Relaxed structures: In0.875Ga0.125As/In0.75Al0.25As on In0.625Al0.375As(001)

Each layer is strained to the substrate's lattice, and an alloy is one quasirandom cell.

Bulk In0.75Al0.25As, strained in its (001) plane (4 Al, 16 As and 12 In atoms), relaxed in r2SCAN+rVV10:
32
Lattice="8.3835 0 0 0 8.3835 0 0 0 12.059" pbc="T T T"
In 4.207 0.021 0.725
In 8.368 0.024 0.719
Al 4.208 4.172 0.731
In 8.369 4.171 0.723
As 2.206 4.179 2.17
As 6.178 4.19 2.195
As 2.104 0.007 2.261
As 6.279 0 2.287
In 2.158 2.116 3.791
In 6.227 2.118 3.796
In 2.159 6.264 3.796
In 6.231 6.264 3.8
As 0.001 2.106 5.249
As 8.378 6.278 5.276
As 4.192 2.097 5.458
As 4.207 6.286 5.482
Al 4.209 0.016 6.819
In 8.36 0.016 6.814
Al 4.21 4.176 6.813
In 8.36 4.177 6.811
As 2.201 0 8.227
As 2.194 4.191 8.2
As 6.174 0.1 8.317
As 6.184 4.092 8.291
In 2.145 2.112 9.775
Al 6.235 2.113 9.771
In 2.151 6.272 9.771
In 6.235 6.273 9.767
As 8.283 2.098 11.159
As 0.002 6.289 11.25
As 4.293 2.197 11.302
As 4.194 6.187 11.395

A superlattice of the two layers (5 Al, 48 As, 3 Ga and 40 In atoms), relaxed in r2SCAN:
96
Lattice="8.3835 0 0 0 8.3835 0 0 0 36.5258" pbc="T T T"
In 0.009 8.381 0.741
In 0.009 4.191 0.8
Ga 4.179 4.193 0.807
In 4.179 8.382 0.79
As 6.19 4.191 2.237
As 2.08 0.013 2.335
As 6.3 0 2.302
As 2.19 4.18 2.269
In 6.273 2.112 3.836
In 2.108 6.272 3.843
In 6.274 6.271 3.827
In 2.11 2.113 3.894
As 4.219 2.094 5.445
As 8.357 2.104 5.422
As 4.198 6.29 5.399
As 8.377 6.279 5.379
In 4.22 4.214 6.972
In 8.356 4.213 6.968
In 4.218 8.362 6.977
In 8.356 8.362 6.973
As 2.104 0.002 8.497
As 2.095 4.192 8.475
As 6.29 4.293 8.576
As 6.276 8.284 8.596
In 2.119 2.11 10.037
In 6.274 2.108 10.036
In 2.115 6.276 10.035
Ga 6.277 6.276 10.039
As 4.292 6.202 11.529
As 8.288 6.301 11.458
As 0.004 2.079 11.552
As 4.198 2.189 11.624
Ga 4.222 4.218 13.018
In 8.367 4.215 13.03
In 4.216 8.363 13.044
In 8.36 8.357 13.085
As 2.204 4.223 14.442
As 6.191 4.196 14.495
As 2.116 8.365 14.593
As 6.267 8.383 14.647
In 2.138 2.15 16.061
In 6.248 2.147 16.126
In 2.139 6.243 16.108
In 6.247 6.24 16.129
As 0.02 2.126 17.606
As 0.008 6.261 17.618
As 4.172 2.211 17.719
As 4.185 6.176 17.733
In 0.012 0.003 19.146
In 4.181 0.003 19.144
In 0.012 4.192 19.206
Al 4.183 4.192 19.171
As 2.219 4.204 20.648
As 6.168 4.192 20.615
As 6.278 0 20.681
As 2.108 8.371 20.715
In 2.162 2.111 22.222
In 6.224 2.112 22.207
In 6.227 6.271 22.213
In 2.163 6.27 22.271
As 8.379 2.106 23.665
As 8.362 6.279 23.708
As 4.199 2.094 23.881
As 4.224 6.288 23.921
Al 4.212 0.018 25.242
In 8.354 0.02 25.234
Al 4.213 4.172 25.237
In 8.354 4.173 25.234
As 2.201 0 26.636
As 2.193 4.189 26.617
As 6.171 0.101 26.734
As 6.182 4.089 26.715
In 2.147 2.105 28.187
Al 6.233 2.107 28.182
In 2.154 6.276 28.182
In 6.233 6.277 28.179
As 8.28 2.081 29.557
As 4.297 2.189 29.711
As 0.001 6.303 29.653
As 4.195 6.193 29.809
In 8.362 4.166 31.147
In 4.211 0.023 31.207
In 8.359 0.026 31.2
Al 4.213 4.167 31.186
As 2.189 4.161 32.583
As 6.192 4.185 32.634
As 2.102 0.017 32.735
As 6.277 0 32.787
In 2.135 6.232 34.205
In 2.135 2.142 34.25
In 6.246 2.144 34.271
In 6.249 6.234 34.267
As 0.018 6.258 35.739
As 0.006 2.121 35.751
As 4.183 2.202 35.882
As 4.171 6.18 35.868
